Relaxed point defects in WSi2N4 (R3m)

Each is one defect in a periodic cell, named by the atoms that it adds and removes. Nearby atoms may have rearranged, and its site needn't be the most stable one. Unless it was free, the lattice is the bulk crystal's, which may come from another functional.

Si in place of one N atom (N47Si25W12, charge -1), loosely relaxed in r2SCAN+rVV10:
84
Lattice="-8.6804 5.0116 0 0 10.0233 0 -1.4467 -0.8353 -9.9415" pbc="T T T"
W -4.343 5.843 -9.936
W -5.784 8.341 -9.935
W -2.897 8.34 -9.925
W -10.12 10.846 -9.933
W -4.344 10.855 -9.933
N -2.895 1.677 -8.695
N -7.25 4.16 -8.7
N -4.34 4.17 -8.693
N -1.429 4.156 -8.696
N -8.695 6.662 -8.699
N -5.793 6.67 -8.681
N -2.891 6.668 -8.672
N -7.232 9.177 -8.692
N -4.343 9.183 -8.671
N -1.45 9.176 -8.688
N -8.665 11.675 -8.695
N -5.787 11.706 -8.695
Si -2.888 1.694 -6.964
Si -7.258 4.148 -6.969
Si -1.418 4.145 -6.965
Si -4.338 4.174 -6.956
Si -8.71 6.661 -6.968
Si -7.227 9.177 -6.955
Si -1.451 9.176 -6.95
Si -8.647 11.673 -6.964
Si -5.79 11.72 -6.964
Si -5.844 6.64 -6.926
Si -2.832 6.638 -6.919
Si -4.34 9.249 -6.919
N -4.338 2.506 -6.466
N -1.444 2.496 -6.461
N -5.824 4.931 -6.485
N -2.851 4.928 -6.483
N -8.684 5 -6.469
N -7.315 7.511 -6.485
N -1.362 7.511 -6.48
N -8.672 10.011 -6.467
N -5.83 10.087 -6.482
N -2.848 10.085 -6.48
N -7.231 12.523 -6.461
Si -4.339 7.508 -5.63
N -1.444 0.831 -3.471
N -5.789 3.324 -3.475
N -2.891 3.327 -3.475
N -7.234 5.837 -3.469
N -1.449 5.841 -3.465
N -8.689 8.345 -3.475
N -4.338 10.845 -3.465
N -7.237 10.853 -3.474
N -8.674 13.354 -3.471
N -4.341 5.79 -3.404
N -5.829 8.366 -3.404
N -2.852 8.367 -3.399
Si -4.339 2.495 -2.989
Si -1.448 2.497 -2.986
Si -8.682 5.001 -2.985
Si -5.796 4.987 -2.97
Si -2.887 4.989 -2.966
Si -7.252 7.508 -2.97
Si -4.341 7.508 -3.033
Si -1.431 7.509 -2.959
Si -8.681 10.015 -2.988
Si -5.795 10.025 -2.966
Si -2.884 10.027 -2.959
Si -7.233 12.518 -2.986
N -4.336 2.501 -1.258
N -1.452 2.497 -1.255
N -8.691 4.995 -1.254
N -4.341 7.508 -1.269
N -8.675 10.015 -1.258
N -7.232 12.514 -1.256
N -5.804 4.995 -1.247
N -2.882 5.002 -1.242
N -7.249 7.496 -1.247
N -1.436 7.503 -1.233
N -5.782 10.023 -1.243
N -2.892 10.024 -1.233
W -0.01 1.656 -0.001
W -4.342 4.173 -0.004
W -1.441 4.17 -0.001
W -5.79 6.672 -0.005
W -7.23 9.173 -0.003
W -5.777 11.685 -0.001
W -7.242 14.184 0

Si in place of one N atom (N47Si25W12, charge -3), loosely relaxed in r2SCAN+rVV10:
84
Lattice="-8.6804 5.0116 0 0 10.0233 0 -1.4467 -0.8353 -9.9415" pbc="T T T"
N -2.892 1.687 -8.708
N -7.249 4.174 -8.712
N -4.334 4.185 -8.709
N -1.432 4.174 -8.71
N -8.689 6.667 -8.712
N -5.776 6.687 -8.698
N -2.897 6.691 -8.692
N -7.221 9.187 -8.709
N -4.332 9.177 -8.692
N -1.461 9.178 -8.708
N -8.664 11.683 -8.708
N -5.78 11.704 -8.71
Si -2.88 1.699 -6.975
Si -7.244 4.164 -6.983
Si -4.326 4.194 -6.975
Si -1.428 4.176 -6.98
Si -8.694 6.676 -6.983
Si -7.209 9.188 -6.975
Si -1.464 9.176 -6.976
Si -8.648 11.688 -6.975
Si -5.777 11.708 -6.98
Si -5.772 6.689 -6.928
Si -2.903 6.749 -6.911
Si -4.286 9.144 -6.911
N -4.333 2.52 -6.488
N -1.434 2.516 -6.484
N -8.68 5.01 -6.49
N -5.811 4.959 -6.508
N -2.855 4.97 -6.512
N -7.289 7.52 -6.508
N -1.349 7.522 -6.483
N -8.663 10.019 -6.488
N -5.802 10.075 -6.512
N -2.839 10.102 -6.483
N -7.217 12.532 -6.484
Si -4.339 7.516 -5.453
N -1.441 0.838 -3.493
N -5.804 3.321 -3.505
N -2.884 3.315 -3.502
N -7.229 5.848 -3.474
N -1.45 5.835 -3.479
N -8.705 8.345 -3.505
N -7.249 10.877 -3.502
N -4.35 10.858 -3.479
N -8.674 13.365 -3.494
N -4.339 5.733 -3.398
N -5.884 8.407 -3.398
N -2.821 8.392 -3.409
Si -4.355 7.507 -3.142
Si -4.346 2.513 -3.007
Si -1.449 2.496 -3.006
Si -8.682 5.008 -3.002
Si -5.79 4.975 -2.974
Si -2.89 4.972 -2.97
Si -7.265 7.53 -2.974
Si -1.433 7.516 -2.984
Si -8.675 10.012 -3.007
Si -5.818 10.042 -2.97
Si -2.886 10.032 -2.984
Si -7.242 12.529 -3.006
N -4.341 2.525 -1.281
N -1.445 2.503 -1.276
N -8.677 5.011 -1.275
N -5.803 4.994 -1.255
N -2.875 4.999 -1.252
N -7.256 7.509 -1.255
N -4.343 7.514 -1.33
N -1.425 7.491 -1.267
N -8.662 10.009 -1.281
N -5.787 10.043 -1.252
N -2.904 10.052 -1.266
N -7.234 12.528 -1.276
W -2.899 1.678 -0.024
W -0.006 1.661 -0.014
W -4.337 4.183 -0.01
W -1.437 4.181 -0.015
W -5.788 6.68 -0.033
W -2.888 6.69 -0.021
W -7.224 9.184 -0.01
W -4.33 9.185 -0.021
W -1.455 9.181 -0.024
W -8.675 11.681 -0.024
W -5.777 11.698 -0.016
W -7.242 14.196 -0.015

Si in place of one N atom (N47Si25W12, charge +2, atomic moments summing to 0.8 μB), loosely relaxed in r2SCAN+rVV10:
84
Lattice="-8.6804 5.0116 0 0 10.0233 0 -1.4467 -0.8353 -9.9415" pbc="T T T"
W -8.671 3.347 -9.929
W -5.779 3.334 -9.928
W -2.892 3.33 -9.923
W -4.303 5.807 -9.918
W -10.12 5.854 -9.93
W -7.236 5.85 -9.926
W -1.444 5.858 -9.91
W -8.684 8.366 -9.929
W -5.807 8.403 -9.919
W -2.878 8.363 -9.915
W -7.244 10.868 -9.924
W -4.332 10.857 -9.911
N -2.884 1.665 -8.664
N -4.346 4.133 -8.66
N -7.223 4.177 -8.669
N -1.451 4.179 -8.667
N -8.678 6.694 -8.67
N -5.743 6.709 -8.659
N -7.274 9.207 -8.661
N -1.435 9.197 -8.671
N -8.681 11.708 -8.664
N -5.788 11.691 -8.667
N -2.907 6.73 -8.631
N -4.31 9.154 -8.632
Si -5.842 6.653 -6.958
Si -2.884 1.683 -6.924
Si -7.234 4.173 -6.935
Si -4.337 4.166 -6.934
Si -1.437 4.175 -6.93
Si -8.686 6.687 -6.935
Si -2.829 6.657 -6.932
Si -7.243 9.199 -6.934
Si -1.432 9.199 -6.937
Si -4.332 9.259 -6.933
Si -8.666 11.699 -6.924
Si -5.785 11.707 -6.93
N -4.335 2.503 -6.428
N -1.441 2.512 -6.43
N -8.672 5.019 -6.441
N -5.78 5.013 -6.429
N -2.892 5.012 -6.425
N -7.231 7.525 -6.43
N -1.437 7.531 -6.41
N -8.681 10.032 -6.428
N -5.788 10.028 -6.426
N -2.879 10.028 -6.411
N -7.227 12.535 -6.43
N -4.335 7.523 -6.164
Si -4.392 7.495 -4.291
N -5.761 8.323 -3.559
N -1.47 0.819 -3.468
N -5.798 3.347 -3.464
N -2.907 3.343 -3.473
N -7.25 5.841 -3.482
N -1.455 5.842 -3.473
N -4.356 5.9 -3.544
N -8.686 8.346 -3.465
N -7.242 10.853 -3.473
N -4.352 10.859 -3.474
N -8.708 13.358 -3.468
N -3.035 8.275 -3.392
Si -4.352 2.514 -2.974
Si -1.459 2.502 -2.977
Si -8.7 5.004 -2.976
Si -5.815 5.015 -2.984
Si -2.89 5.01 -2.984
Si -7.247 7.499 -2.987
Si -1.439 7.482 -2.95
Si -8.682 10.014 -2.974
Si -5.791 10.031 -2.987
Si -2.924 10.053 -2.95
Si -7.246 12.526 -2.977
Si -4.18 7.601 -1.715
N -5.773 5.021 -1.253
N -2.891 4.978 -1.253
N -7.221 7.529 -1.254
N -5.816 10.044 -1.255
N -4.336 2.5 -1.235
N -1.45 2.5 -1.236
N -8.676 5.016 -1.239
N -1.422 7.528 -1.229
N -8.685 10.033 -1.235
N -2.877 10.04 -1.229
N -7.242 12.534 -1.236

Si in place of one N atom (N47Si25W12, charge +4, atomic moments summing to 0.8 μB), loosely relaxed in r2SCAN+rVV10:
84
Lattice="-8.6804 5.0116 0 0 10.0233 0 -1.4467 -0.8353 -9.9415" pbc="T T T"
W -2.918 8.337 -9.935
N -2.876 1.647 -8.715
N -7.239 4.187 -8.706
N -4.331 4.168 -8.71
N -1.449 4.172 -8.712
N -8.673 6.671 -8.705
N -5.791 6.679 -8.715
N -2.89 6.664 -8.69
N -7.235 9.198 -8.71
N -4.353 9.198 -8.69
N -8.691 11.719 -8.715
N -5.791 11.693 -8.712
Si -1.508 9.153 -7.846
Si -2.866 1.701 -6.987
Si -7.214 4.156 -6.976
Si -4.332 4.175 -6.962
Si -1.442 4.195 -6.97
Si -8.688 6.708 -6.975
Si -5.796 6.676 -6.971
Si -2.924 6.679 -6.964
Si -7.23 9.194 -6.962
Si -4.357 9.161 -6.964
Si -8.639 11.701 -6.987
Si -5.767 11.687 -6.97
N -4.316 2.49 -6.479
N -1.438 2.516 -6.464
N -8.796 4.944 -6.503
N -5.794 5.008 -6.474
N -2.884 5.026 -6.46
N -7.239 7.512 -6.474
N -4.344 7.514 -6.454
N -1.437 7.692 -6.535
N -2.736 9.942 -6.536
N -5.768 10.023 -6.46
N -8.681 10.05 -6.479
N -7.219 12.53 -6.464
Si -1.393 9.216 -5.368
N -1.451 0.742 -3.631
N -2.84 8.383 -3.595
N -8.764 13.407 -3.633
N -5.792 3.341 -3.529
N -2.902 3.332 -3.523
N -7.243 5.841 -3.51
N -4.337 5.844 -3.52
N -1.45 5.848 -3.51
N -8.682 8.347 -3.529
N -5.787 8.356 -3.52
N -7.245 10.855 -3.523
N -4.34 10.853 -3.51
Si -1.451 2.517 -3.074
Si -4.359 7.506 -3.052
Si -7.225 12.519 -3.075
Si -4.348 2.507 -3.022
Si -8.653 5.027 -2.956
Si -5.782 5.008 -3.042
Si -2.899 5 -3.023
Si -7.234 7.523 -3.042
Si -1.458 7.476 -2.961
Si -8.683 10.015 -3.021
Si -5.799 10.023 -3.023
Si -2.934 10.033 -2.961
N -1.439 2.447 -1.318
N -4.343 2.506 -1.276
N -8.708 4.995 -1.264
N -5.778 4.999 -1.292
N -2.89 5.003 -1.276
N -7.239 7.53 -1.292
N -4.312 7.533 -1.299
N -1.443 7.519 -1.264
N -8.681 10.02 -1.276
N -5.792 10.03 -1.276
N -2.889 10.024 -1.264
N -7.279 12.564 -1.319
W -2.894 1.666 -0.022
W -7.224 4.205 -0.046
W -4.335 4.178 -0.021
W -1.443 4.163 -0.031
W -8.65 6.675 -0.046
W -5.787 6.682 -0.034
W -2.893 6.671 -0.017
W -0.003 6.682 -0.021
W -7.229 9.19 -0.021
W -4.349 9.193 -0.018
W -5.796 11.702 -0.031

W in place of one N atom (N47Si24W13, charge +1), loosely relaxed in r2SCAN+rVV10:
84
Lattice="-8.6804 5.0116 0 0 10.0233 0 -1.4467 -0.8353 -9.9415" pbc="T T T"
W -7.233 5.845 -9.923
W -4.338 5.834 -9.931
W -5.795 8.357 -9.931
N -2.903 1.649 -8.697
N -7.245 4.167 -8.706
N -4.353 4.154 -8.713
N -1.439 4.152 -8.728
N -8.692 6.674 -8.706
N -2.885 6.667 -8.727
N -7.258 9.185 -8.713
N -4.347 9.2 -8.727
N -1.462 9.177 -8.715
N -8.702 11.694 -8.697
N -5.803 11.709 -8.729
N -5.755 6.699 -8.629
Si -4.376 4.132 -6.974
Si -1.452 4.102 -6.996
Si -7.261 4.178 -6.968
Si -2.908 6.532 -7.032
Si -8.691 6.655 -6.969
Si -7.288 9.177 -6.974
Si -4.475 9.247 -7.032
Si -1.481 9.166 -6.996
Si -5.852 11.724 -6.996
Si -2.928 1.649 -6.947
Si -8.715 11.671 -6.947
Si -5.725 6.716 -6.829
N -4.385 2.47 -6.479
N -1.462 2.453 -6.474
N -2.891 4.876 -6.524
N -8.718 4.988 -6.484
N -5.807 4.975 -6.464
N -7.273 7.515 -6.464
N -8.731 9.999 -6.479
N -5.9 10.09 -6.524
N -7.285 12.539 -6.474
N -1.507 7.501 -6.437
N -2.936 9.977 -6.437
W -3.807 7.823 -5.357
N -1.433 0.844 -3.504
N -5.768 3.358 -3.512
N -2.875 3.358 -3.509
N -7.222 5.851 -3.522
N -4.306 5.914 -3.543
N -1.418 5.856 -3.505
N -5.71 8.346 -3.543
N -8.655 8.357 -3.512
N -7.207 10.863 -3.509
N -4.316 10.875 -3.505
N -8.665 13.369 -3.504
N -2.88 8.358 -3.448
Si -4.324 2.527 -3.018
Si -1.428 2.518 -3.02
Si -8.668 5.017 -3.016
Si -5.783 5.021 -3.028
Si -2.857 5.019 -3.015
Si -7.221 7.512 -3.028
Si -1.391 7.505 -2.976
Si -8.652 10.023 -3.018
Si -5.76 10.048 -3.015
Si -2.874 10.075 -2.976
Si -7.211 12.536 -3.02
Si -4.337 7.517 -2.847
N -4.346 2.511 -1.286
N -1.446 2.504 -1.284
N -8.681 5.009 -1.283
N -5.776 5.034 -1.29
N -2.904 5.024 -1.284
N -7.207 7.513 -1.29
N -1.455 7.512 -1.265
N -8.677 10.013 -1.286
N -5.779 10.005 -1.284
N -2.901 10.016 -1.265
N -7.233 12.528 -1.284
N -4.34 7.516 -1.189
W -2.901 1.678 -0.032
W -7.236 4.175 -0.028
W -4.35 4.181 -0.033
W -1.449 4.167 -0.027
W -8.681 6.678 -0.028
W -7.233 9.175 -0.033
W -1.448 9.185 -0.025
W -8.675 11.679 -0.032
W -5.795 11.693 -0.027

W in place of one N atom (N47Si24W13, charge +3), loosely relaxed in r2SCAN+rVV10:
84
Lattice="-8.6804 5.0116 0 0 10.0233 0 -1.4467 -0.8353 -9.9415" pbc="T T T"
W -4.347 0.85 -9.923
W -1.469 0.869 -9.915
W -8.664 3.381 -9.938
W -2.911 3.38 -9.939
W -5.788 8.324 -9.918
W -8.7 8.39 -9.91
W -2.874 8.392 -9.914
W -10.106 10.892 -9.912
W -7.229 10.875 -9.928
W -7.312 5.891 -9.785
W -4.26 5.89 -9.801
N -2.913 1.71 -8.67
N -7.211 4.17 -8.651
N -4.364 4.173 -8.656
N -1.473 4.204 -8.666
N -7.24 9.2 -8.669
N -4.336 9.167 -8.651
N -1.427 9.217 -8.667
N -8.665 11.738 -8.671
N -5.79 11.719 -8.684
N -5.75 6.717 -8.578
N -8.749 6.765 -8.615
N -2.856 6.783 -8.602
Si -2.896 1.711 -6.924
Si -7.239 4.187 -6.904
Si -4.348 4.189 -6.915
Si -1.446 4.196 -6.925
Si -8.706 6.719 -6.878
Si -5.853 6.675 -6.884
Si -2.817 6.687 -6.905
Si -7.244 9.218 -6.938
Si -1.432 9.221 -6.929
Si -4.339 9.285 -6.949
Si -8.665 11.719 -6.924
Si -5.791 11.728 -6.933
N -4.346 2.527 -6.427
N -1.467 2.543 -6.399
N -8.675 5.04 -6.425
N -5.79 5.025 -6.391
N -2.9 5.038 -6.421
N -7.244 7.555 -6.387
N -1.426 7.556 -6.394
N -5.791 10.05 -6.435
N -8.686 10.051 -6.445
N -2.886 10.052 -6.433
N -7.229 12.548 -6.42
N -4.334 7.556 -6.175
Si -4.337 7.514 -4.331
N -4.341 5.822 -3.733
N -1.472 0.788 -3.455
N -5.79 3.303 -3.491
N -2.891 3.304 -3.493
N -7.263 5.826 -3.503
N -1.418 5.826 -3.502
N -8.668 8.321 -3.453
N -7.208 10.811 -3.456
N -4.339 10.819 -3.464
N -8.691 13.333 -3.455
N -5.691 8.242 -3.437
N -2.987 8.242 -3.432
Si -5.823 4.972 -3.124
Si -2.859 4.972 -3.126
Si -4.34 2.475 -2.989
Si -1.445 2.467 -2.982
Si -8.702 4.981 -2.976
Si -7.244 7.472 -2.954
Si -1.435 7.472 -2.955
Si -8.659 9.993 -2.975
Si -7.236 12.49 -2.981
Si -5.76 9.987 -2.943
Si -2.92 9.988 -2.94
W -4.345 6.904 -1.757
N -5.687 5.147 -1.345
N -3.003 5.147 -1.35
N -4.339 2.515 -1.247
N -1.464 2.527 -1.241
N -8.672 5.041 -1.235
N -7.244 7.549 -1.213
N -1.429 7.551 -1.214
N -5.783 10 -1.225
N -2.897 10.003 -1.221
N -8.69 10.054 -1.234
N -7.222 12.55 -1.241
W -4.342 4.198 -0.002

W in place of one N atom (N47Si24W13, charge -1, atomic moments summing to 1.7 μB), loosely relaxed in r2SCAN+rVV10:
84
Lattice="-8.6804 5.0116 0 0 10.0233 0 -1.4467 -0.8353 -9.9415" pbc="T T T"
W -7.239 5.844 -9.909
W -4.331 5.847 -9.893
W -2.899 8.349 -9.921
W -5.782 8.361 -9.893
N -2.894 1.689 -8.716
N -7.256 4.157 -8.705
N -4.336 4.161 -8.697
N -1.43 4.166 -8.716
N -8.708 6.673 -8.705
N -7.245 9.199 -8.697
N -1.443 9.19 -8.708
N -8.664 11.684 -8.716
N -5.788 11.713 -8.716
N -5.787 6.682 -8.63
N -2.884 6.68 -8.649
N -4.337 9.197 -8.65
Si -2.886 1.702 -6.979
Si -7.258 4.153 -6.97
Si -4.339 4.174 -6.954
Si -1.422 4.154 -6.98
Si -8.713 6.673 -6.97
Si -7.235 9.19 -6.954
Si -1.445 9.189 -6.964
Si -8.65 11.684 -6.979
Si -5.794 11.726 -6.98
Si -5.813 6.667 -6.852
Si -2.862 6.662 -6.859
Si -4.341 9.225 -6.86
N -4.339 2.502 -6.48
N -1.449 2.507 -6.473
N -5.824 4.916 -6.489
N -2.852 4.914 -6.497
N -8.679 5.012 -6.477
N -7.335 7.533 -6.489
N -1.343 7.533 -6.499
N -8.683 10.026 -6.48
N -5.85 10.107 -6.497
N -2.828 10.105 -6.499
N -7.233 12.527 -6.473
W -4.332 7.522 -5.299
N -1.455 0.832 -3.486
N -5.788 3.348 -3.492
N -2.892 3.352 -3.492
N -7.244 5.841 -3.487
N -1.437 5.846 -3.48
N -4.34 5.881 -3.451
N -8.675 8.349 -3.492
N -5.757 8.336 -3.451
N -7.223 10.855 -3.492
N -4.336 10.867 -3.48
N -8.688 13.359 -3.486
N -2.917 8.339 -3.439
Si -4.338 2.518 -3
Si -1.448 2.507 -3.007
Si -8.692 5.005 -2.995
Si -5.802 5.009 -2.99
Si -2.879 5.013 -2.985
Si -7.243 7.506 -2.99
Si -1.437 7.507 -2.971
Si -8.669 10.019 -3
Si -5.779 10.036 -2.985
Si -2.898 10.037 -2.971
Si -7.234 12.527 -3.007
Si -4.339 7.518 -2.802
N -4.335 2.511 -1.273
N -1.454 2.506 -1.278
N -8.694 5.004 -1.267
N -5.786 5.026 -1.265
N -2.898 5.032 -1.26
N -7.221 7.511 -1.265
N -8.673 10.025 -1.273
N -5.772 10.009 -1.26
N -7.237 12.523 -1.278
N -1.46 7.518 -1.243
N -2.9 10.011 -1.243
N -4.335 7.52 -1.15
W -2.894 1.669 -0.002
W -0.009 1.669 -0.021
W -4.342 4.183 -0.015
W -1.444 4.179 -0.021
W -0.001 6.683 -0.002
W -7.229 9.182 -0.016
W -5.783 11.694 -0.021
W -7.24 14.193 -0.02

W in place of one N atom (N47Si24W13, charge -3), loosely relaxed in r2SCAN+rVV10:
84
Lattice="-8.6804 5.0116 0 0 10.0233 0 -1.4467 -0.8353 -9.9415" pbc="T T T"
W -7.242 5.843 -9.919
W -4.331 5.853 -9.888
W -2.904 8.347 -9.913
W -5.777 8.358 -9.888
N -2.894 1.699 -8.724
N -7.264 4.154 -8.715
N -4.335 4.171 -8.699
N -1.421 4.162 -8.723
N -8.715 6.667 -8.715
N -7.236 9.196 -8.699
N -1.45 9.186 -8.707
N -8.656 11.679 -8.724
N -5.787 11.724 -8.723
N -5.799 6.675 -8.625
N -2.875 6.674 -8.641
N -4.338 9.208 -8.642
Si -2.891 1.722 -6.983
Si -7.276 4.147 -6.976
Si -1.402 4.149 -6.982
Si -8.728 6.661 -6.976
Si -1.486 9.166 -6.951
Si -8.634 11.67 -6.983
Si -5.788 11.747 -6.982
Si -4.338 4.221 -6.944
Si -7.193 9.168 -6.944
Si -5.789 6.682 -6.768
Si -2.889 6.683 -6.777
Si -4.338 9.193 -6.778
N -4.338 2.528 -6.494
N -1.448 2.507 -6.484
N -5.855 4.886 -6.5
N -2.82 4.89 -6.499
N -8.7 5.001 -6.493
N -7.378 7.522 -6.501
N -1.302 7.519 -6.507
N -8.66 10.014 -6.494
N -5.856 10.148 -6.5
N -2.82 10.147 -6.507
N -7.233 12.528 -6.484
W -4.334 7.507 -5.315
N -1.458 0.832 -3.483
N -5.79 3.347 -3.494
N -2.891 3.354 -3.493
N -7.256 5.835 -3.483
N -1.429 5.842 -3.474
N -8.676 8.347 -3.494
N -7.221 10.854 -3.493
N -4.336 10.876 -3.475
N -8.689 13.357 -3.483
N -4.341 5.871 -3.44
N -5.764 8.339 -3.443
N -2.91 8.343 -3.425
Si -4.338 2.522 -2.999
Si -1.449 2.507 -3.008
Si -8.698 5.002 -2.99
Si -5.802 5.015 -3.001
Si -2.881 5.02 -2.99
Si -7.237 7.504 -3.002
Si -1.445 7.505 -2.971
Si -8.665 10.017 -2.999
Si -5.773 10.029 -2.991
Si -2.903 10.031 -2.971
Si -7.234 12.526 -3.007
Si -4.339 7.517 -2.829
N -4.334 2.516 -1.277
N -1.455 2.509 -1.284
N -8.704 4.998 -1.268
N -5.791 5.022 -1.274
N -2.895 5.036 -1.264
N -7.227 7.509 -1.275
N -8.668 10.023 -1.277
N -5.766 10.01 -1.264
N -7.235 12.521 -1.284
N -4.334 7.521 -1.165
N -1.457 7.516 -1.241
N -2.9 10.015 -1.241
W -2.894 1.673 -0.004
W -0.013 1.665 -0.028
W -4.342 4.19 -0.022
W -1.444 4.185 -0.026
W -7.223 9.18 -0.022
W -8.679 11.693 -0.004
W -5.778 11.692 -0.026
W -7.245 14.191 -0.028

W in place of one N atom (N47Si24W13, charge +2, atomic moments summing to 0.9 μB), loosely relaxed in r2SCAN+rVV10:
84
Lattice="-8.6804 5.0116 0 0 10.0233 0 -1.4467 -0.8353 -9.9415" pbc="T T T"
W -4.344 0.847 -9.92
W -1.46 0.861 -9.914
W -8.661 3.378 -9.933
W -5.789 3.366 -9.921
W -2.915 3.378 -9.935
W -5.788 8.321 -9.931
W -8.693 8.38 -9.912
W -2.879 8.383 -9.916
W -10.115 10.884 -9.91
W -7.232 10.871 -9.924
W -7.273 5.872 -9.786
W -4.296 5.868 -9.799
N -2.908 1.703 -8.666
N -1.468 4.195 -8.665
N -7.24 9.193 -8.669
N -4.335 9.162 -8.653
N -1.43 9.209 -8.665
N -8.669 11.73 -8.667
N -5.79 11.706 -8.67
N -7.22 4.158 -8.631
N -4.356 4.162 -8.634
N -8.738 6.748 -8.62
N -5.75 6.719 -8.577
N -2.867 6.766 -8.607
Si -4.34 9.275 -6.955
Si -2.898 1.704 -6.924
Si -7.243 4.179 -6.898
Si -4.347 4.181 -6.907
Si -1.446 4.189 -6.927
Si -8.705 6.708 -6.89
Si -5.855 6.666 -6.89
Si -2.822 6.678 -6.915
Si -7.244 9.207 -6.942
Si -1.435 9.214 -6.931
Si -8.666 11.711 -6.924
Si -5.792 11.718 -6.927
N -4.347 2.516 -6.413
N -1.466 2.534 -6.403
N -8.68 5.033 -6.418
N -5.793 5.019 -6.389
N -2.896 5.031 -6.417
N -7.247 7.545 -6.389
N -1.429 7.547 -6.398
N -8.684 10.042 -6.443
N -5.791 10.038 -6.431
N -2.889 10.044 -6.432
N -7.231 12.537 -6.408
N -4.334 7.553 -6.181
Si -4.336 7.526 -4.334
N -4.34 5.816 -3.783
N -1.467 0.806 -3.456
N -5.79 3.32 -3.476
N -2.889 3.321 -3.479
N -7.263 5.833 -3.502
N -1.415 5.832 -3.503
N -5.713 8.274 -3.483
N -2.965 8.274 -3.478
N -7.212 10.828 -3.456
N -4.339 10.837 -3.463
N -8.665 8.33 -3.447
N -8.693 13.343 -3.45
Si -5.816 4.996 -3.099
Si -2.864 4.995 -3.102
Si -4.339 2.493 -2.975
Si -1.443 2.483 -2.973
Si -8.7 4.99 -2.973
Si -7.233 7.479 -2.952
Si -1.444 7.479 -2.952
Si -8.659 10.002 -2.972
Si -5.762 10.001 -2.952
Si -7.237 12.505 -2.973
Si -2.916 10.002 -2.949
W -4.342 6.962 -1.866
N -5.68 5.161 -1.326
N -3.008 5.161 -1.331
N -4.339 2.518 -1.237
N -1.46 2.525 -1.235
N -8.672 5.036 -1.233
N -7.225 7.537 -1.212
N -1.448 7.54 -1.213
N -8.691 10.049 -1.231
N -5.787 10.002 -1.233
N -2.893 10.005 -1.229
N -7.225 12.547 -1.235

W in place of one N atom (N47Si24W13, charge -2, atomic moments summing to 0.8 μB), loosely relaxed in r2SCAN+rVV10:
84
Lattice="-8.6804 5.0116 0 0 10.0233 0 -1.4467 -0.8353 -9.9415" pbc="T T T"
W -7.242 5.842 -9.914
W -4.332 5.848 -9.89
W -2.9 8.349 -9.918
W -5.782 8.359 -9.89
N -2.895 1.694 -8.719
N -7.258 4.157 -8.708
N -4.337 4.162 -8.701
N -1.424 4.163 -8.724
N -8.71 6.671 -8.708
N -2.879 6.677 -8.652
N -7.245 9.198 -8.702
N -4.338 9.203 -8.652
N -1.449 9.187 -8.7
N -8.661 11.681 -8.719
N -5.787 11.72 -8.723
N -5.795 6.677 -8.623
Si -2.887 1.713 -6.979
Si -7.262 4.153 -6.971
Si -4.335 4.19 -6.954
Si -1.413 4.152 -6.986
Si -8.715 6.669 -6.971
Si -7.22 9.186 -6.955
Si -8.64 11.677 -6.979
Si -5.792 11.734 -6.986
Si -1.476 9.171 -6.945
Si -5.799 6.674 -6.791
Si -2.887 6.685 -6.833
Si -4.334 9.194 -6.832
N -4.34 2.512 -6.489
N -1.445 2.508 -6.48
N -5.83 4.901 -6.494
N -2.837 4.903 -6.515
N -8.69 5.006 -6.485
N -7.351 7.535 -6.495
N -1.323 7.516 -6.494
N -8.675 10.02 -6.489
N -5.854 10.126 -6.516
N -2.833 10.131 -6.493
N -7.23 12.529 -6.48
W -4.311 7.53 -5.299
N -1.456 0.832 -3.482
N -5.789 3.347 -3.492
N -2.891 3.353 -3.492
N -7.251 5.837 -3.483
N -1.435 5.846 -3.477
N -8.676 8.348 -3.492
N -7.222 10.855 -3.492
N -4.335 10.87 -3.478
N -8.688 13.358 -3.482
N -4.341 5.875 -3.44
N -5.763 8.338 -3.44
N -2.912 8.342 -3.426
Si -4.338 2.519 -3.001
Si -1.448 2.507 -3.006
Si -8.694 5.004 -2.989
Si -5.802 5.013 -2.995
Si -2.88 5.016 -2.987
Si -7.24 7.504 -2.995
Si -1.44 7.507 -2.968
Si -8.668 10.018 -3.001
Si -5.777 10.032 -2.987
Si -2.899 10.035 -2.968
Si -7.233 12.528 -3.006
Si -4.343 7.516 -2.814
N -4.335 2.514 -1.277
N -1.453 2.506 -1.28
N -8.699 5.001 -1.265
N -5.791 5.023 -1.268
N -2.897 5.032 -1.261
N -7.226 7.508 -1.268
N -8.671 10.024 -1.277
N -5.771 10.01 -1.262
N -7.237 12.524 -1.28
N -4.335 7.52 -1.154
N -1.46 7.517 -1.241
N -2.9 10.012 -1.241
W -2.894 1.672 -0.007
W -0.011 1.666 -0.022
W -4.344 4.186 -0.022
W -1.443 4.182 -0.026
W -7.227 9.18 -0.022
W -8.68 11.692 -0.007
W -5.781 11.694 -0.026
W -7.243 14.193 -0.022
